Relaxed crystal structures

SmFe2B6 (Immm), relaxed in r2SCAN:
{"group": "Immm", "cell": {"a": 3.11, "b": 6.393, "c": 8.24}, "sites": [["Sm", "2a", 0, 0, 0], ["Fe", "4j", 0.5, 0, 0.3426], ["B", "4h", 0, 0.1412, 0.5], ["B", "8l", 0, 0.2362, 0.3043]]}

FeCo3B4 (Pm), relaxed in r2SCAN:
{"group": "Pm", "cell": {"a": 3.922, "b": 3.012, "c": 5.2, "beta": 90.88}, "sites": [["Fe", "1a", 0, 0, 0], ["Co", "1a", 0.2437, 0, 0.4973], ["Co", "1b", 0.4954, 0.5, 0.1452], ["Co", "1b", 0.7457, 0.5, 0.643], ["B", "1a", 0.4973, 0, 0.8539], ["B", "1a", 0.7426, 0, 0.3585], ["B", "1b", 0.2551, 0.5, 0.7826], ["B", "1b", 0.9916, 0.5, 0.292]]}

MnFeB2 (Amm2), relaxed in r2SCAN:
{"group": "Amm2", "cell": {"a": 2.928, "b": 2.962, "c": 7.656}, "sites": [["Mn", "2a", 0, 0, 0], ["Fe", "2b", 0.5, 0, 0.295], ["B", "2a", 0, 0, 0.7144], ["B", "2b", 0.5, 0, 0.5823]]}

FeBeB (Cmcm), relaxed in r2SCAN:
{"group": "Cmcm", "cell": {"a": 2.728, "b": 12.128, "c": 2.899}, "sites": [["Fe", "4c", 0, 0.0945, 0.25], ["Be", "4c", 0, 0.294, 0.25], ["B", "4c", 0, 0.4589, 0.25]]}

FeBeB (Pnma), relaxed in r2SCAN:
{"group": "Pnma", "cell": {"a": 7.566, "b": 2.973, "c": 4.331}, "sites": [["Fe", "4c", 0.7902, 0.25, 0.1686], ["Be", "4c", 0.9543, 0.25, 0.6544], ["B", "4c", 0.0592, 0.25, 0.0615]]}

FeAlB (Cmcm), relaxed in r2SCAN:
{"group": "Cmcm", "cell": {"a": 2.857, "b": 14.295, "c": 2.952}, "sites": [["Fe", "4c", 0, 0.0833, 0.25], ["Al", "4c", 0, 0.3121, 0.25], ["B", "4c", 0, 0.4681, 0.25]]}

Fe5Si2B (I4/mcm), relaxed in r2SCAN:
{"group": "I4/mcm", "cell": {"a": 8.72, "c": 4.414}, "sites": [["Fe", "4b", 0, 0.5, 0.25], ["Fe", "16k", 0.0692, 0.2092, 0], ["Si", "8h", 0.1692, 0.6692, 0], ["B", "4a", 0, 0, 0.25]]}
